Relaxed surfaces of Co2Al5 (P63/mmc)

Miller indices refer to the conventional cell with roughly a = 7.7 Å, c = 7.5 Å. A slab's termination, or an adsorbate's site, needn't be the most stable one. Unless it was free, the lattice is the bulk crystal's, which may come from another functional.

A (10-10) slab (40 Al and 16 Co atoms), relaxed in RPBE:
56
Lattice="7.6434 0 0 0 7.729 0 0 0 27.4071" pbc="T T F"
Al 3.68 0 7.027
Al 1.925 3.865 7.616
Co 1.965 1.5 8.014
Co 1.965 6.229 8.014
Al 4.277 2.308 8.212
Al 7.24 2.282 8.204
Al 4.277 5.421 8.212
Al 7.24 5.447 8.204
Co 5.672 0 8.719
Co 5.761 3.865 9.18
Al 0.456 0 9.371
Al 3.4 0 9.643
Al 1.891 2.326 10.2
Al 1.891 5.403 10.2
Al 5.769 1.566 10.537
Al 5.769 6.163 10.537
Al 4.299 3.865 11.083
Al 7.175 3.865 11.102
Co 1.869 0 11.411
Co 1.909 3.865 12.064
Al 0.441 1.596 12.419
Al 3.355 1.593 12.392
Al 0.441 6.133 12.419
Al 3.355 6.136 12.392
Co 5.724 2.386 12.85
Co 5.724 5.343 12.85
Al 5.722 0 13.254
Al 3.815 3.865 13.695
Al 7.637 3.865 13.712
Al 1.901 0 14.153
Co 1.902 2.386 14.557
Co 1.902 5.343 14.557
Al 4.262 1.596 14.988
Al 7.177 1.593 15.015
Al 4.262 6.133 14.988
Al 7.177 6.136 15.015
Co 5.731 3.865 15.343
Co 5.691 0 15.996
Al 0.478 3.865 16.324
Al 3.353 3.865 16.305
Al 1.948 1.566 16.87
Al 1.948 6.163 16.87
Al 5.712 2.326 17.207
Al 5.712 5.403 17.207
Al 7.221 0 17.765
Al 4.278 0 18.036
Co 1.939 3.865 18.227
Co 1.851 0 18.689
Al 0.455 2.308 19.195
Al 3.419 2.282 19.203
Al 0.455 5.421 19.195
Al 3.419 5.447 19.203
Co 5.787 1.5 19.393
Co 5.787 6.229 19.393
Al 5.747 3.865 19.792
Al 7.501 0 20.38

A (10-10) slab with H added as an adsorbate (40 Al, 16 Co and 1 H atoms), relaxed in RPBE with the first 42 atoms held:
57
Lattice="7.6434 0 0 0 7.729 0 0 0 27.4071" pbc="T T F"
Al 3.68 0 5.777
Al 1.925 3.865 6.366
Co 1.965 1.5 6.764
Co 1.965 6.229 6.764
Al 4.277 2.308 6.962
Al 7.24 2.282 6.954
Al 4.277 5.421 6.962
Al 7.24 5.447 6.954
Co 5.672 0 7.469
Co 5.761 3.865 7.93
Al 0.456 0 8.121
Al 3.4 0 8.393
Al 1.891 2.326 8.95
Al 1.891 5.403 8.95
Al 5.769 1.566 9.287
Al 5.769 6.163 9.287
Al 4.299 3.865 9.833
Al 7.175 3.865 9.852
Co 1.869 0 10.161
Co 1.909 3.865 10.814
Al 3.355 1.593 11.142
Al 3.355 6.136 11.142
Al 0.441 1.596 11.169
Al 0.441 6.133 11.169
Co 5.724 2.386 11.6
Co 5.724 5.343 11.6
Al 5.722 0 12.004
Al 3.815 3.865 12.445
Al 7.637 3.865 12.462
Al 1.901 0 12.903
Co 1.902 2.386 13.307
Co 1.902 5.343 13.307
Al 4.262 1.596 13.738
Al 4.262 6.133 13.738
Al 7.177 1.593 13.765
Al 7.177 6.136 13.765
Co 5.731 3.865 14.093
Co 5.691 0 14.746
Al 0.478 3.865 15.074
Al 3.353 3.865 15.055
Al 1.948 1.566 15.62
Al 1.948 6.163 15.62
Al 5.718 2.321 15.963
Al 5.718 5.408 15.963
Al 7.252 0 16.476
Al 4.269 0 16.76
Co 1.954 3.865 16.978
Co 1.859 0 17.425
Al 0.442 2.33 17.924
Al 0.442 5.399 17.924
Al 3.408 2.26 17.976
Al 3.408 5.469 17.976
Co 5.801 1.461 18.168
Co 5.801 6.268 18.168
Al 5.71 3.865 18.578
H 5.604 0 19.06
Al 7.617 0 19.096

A (10-10) slab with H added as an adsorbate (40 Al, 16 Co and 1 H atoms), relaxed in RPBE with the first 42 atoms held:
57
Lattice="7.6434 0 0 0 7.729 0 0 0 27.4071" pbc="T T F"
Al 3.68 0 5.777
Al 1.925 3.865 6.366
Co 1.965 1.5 6.764
Co 1.965 6.229 6.764
Al 4.277 2.308 6.962
Al 7.24 2.282 6.954
Al 4.277 5.421 6.962
Al 7.24 5.447 6.954
Co 5.672 0 7.469
Co 5.761 3.865 7.93
Al 0.456 0 8.121
Al 3.4 0 8.393
Al 1.891 2.326 8.95
Al 1.891 5.403 8.95
Al 5.769 1.566 9.287
Al 5.769 6.163 9.287
Al 4.299 3.865 9.833
Al 7.175 3.865 9.852
Co 1.869 0 10.161
Co 1.909 3.865 10.814
Al 3.355 1.593 11.142
Al 3.355 6.136 11.142
Al 0.441 1.596 11.169
Al 0.441 6.133 11.169
Co 5.724 2.386 11.6
Co 5.724 5.343 11.6
Al 5.722 0 12.004
Al 3.815 3.865 12.445
Al 7.637 3.865 12.462
Al 1.901 0 12.903
Co 1.902 2.386 13.307
Co 1.902 5.343 13.307
Al 4.262 1.596 13.738
Al 4.262 6.133 13.738
Al 7.177 1.593 13.765
Al 7.177 6.136 13.765
Co 5.731 3.865 14.093
Co 5.691 0 14.746
Al 0.478 3.865 15.074
Al 3.353 3.865 15.055
Al 1.948 1.566 15.62
Al 1.948 6.163 15.62
Al 5.71 2.322 15.953
Al 5.71 5.407 15.953
Al 7.22 0 16.512
Al 4.303 0 16.819
Co 1.953 3.865 16.979
Co 1.844 0 17.476
Al 0.399 2.363 17.874
Al 0.399 5.366 17.874
Al 3.434 2.287 17.95
Al 3.434 5.442 17.95
Co 5.805 1.522 18.155
Co 5.805 6.207 18.155
Al 5.704 3.865 18.604
H 1.654 0 19.081
Al 7.424 0 19.142

A (10-10) slab with H added as an adsorbate (40 Al, 16 Co and 1 H atoms), relaxed in RPBE with the first 42 atoms held:
57
Lattice="7.6434 0 0 0 7.729 0 0 0 27.4071" pbc="T T F"
Al 3.68 0 5.777
Al 1.925 3.865 6.366
Co 1.965 1.5 6.764
Co 1.965 6.229 6.764
Al 4.277 2.308 6.962
Al 7.24 2.282 6.954
Al 4.277 5.421 6.962
Al 7.24 5.447 6.954
Co 5.672 0 7.469
Co 5.761 3.865 7.93
Al 0.456 0 8.121
Al 3.4 0 8.393
Al 1.891 2.326 8.95
Al 1.891 5.403 8.95
Al 5.769 1.566 9.287
Al 5.769 6.163 9.287
Al 4.299 3.865 9.833
Al 7.175 3.865 9.852
Co 1.869 0 10.161
Co 1.909 3.865 10.814
Al 3.355 1.593 11.142
Al 3.355 6.136 11.142
Al 0.441 1.596 11.169
Al 0.441 6.133 11.169
Co 5.724 2.386 11.6
Co 5.724 5.343 11.6
Al 5.722 0 12.004
Al 3.815 3.865 12.445
Al 7.637 3.865 12.462
Al 1.901 0 12.903
Co 1.902 2.386 13.307
Co 1.902 5.343 13.307
Al 4.262 1.596 13.738
Al 4.262 6.133 13.738
Al 7.177 1.593 13.765
Al 7.177 6.136 13.765
Co 5.731 3.865 14.093
Co 5.691 0 14.746
Al 0.478 3.865 15.074
Al 3.353 3.865 15.055
Al 1.948 1.566 15.62
Al 1.948 6.163 15.62
Al 5.691 2.328 15.975
Al 5.718 5.416 15.951
Al 7.2 0.028 16.536
Al 4.289 7.724 16.78
Co 1.959 3.857 16.996
Co 1.846 0.004 17.434
Al 0.464 2.3 17.947
Al 3.393 2.228 17.982
Al 0.493 5.463 17.951
Al 3.429 5.455 17.967
Co 5.797 6.238 18.14
Co 5.749 1.567 18.216
Al 5.826 3.91 18.516
Al 7.473 0.026 19.143
H 4.681 1.889 19.356
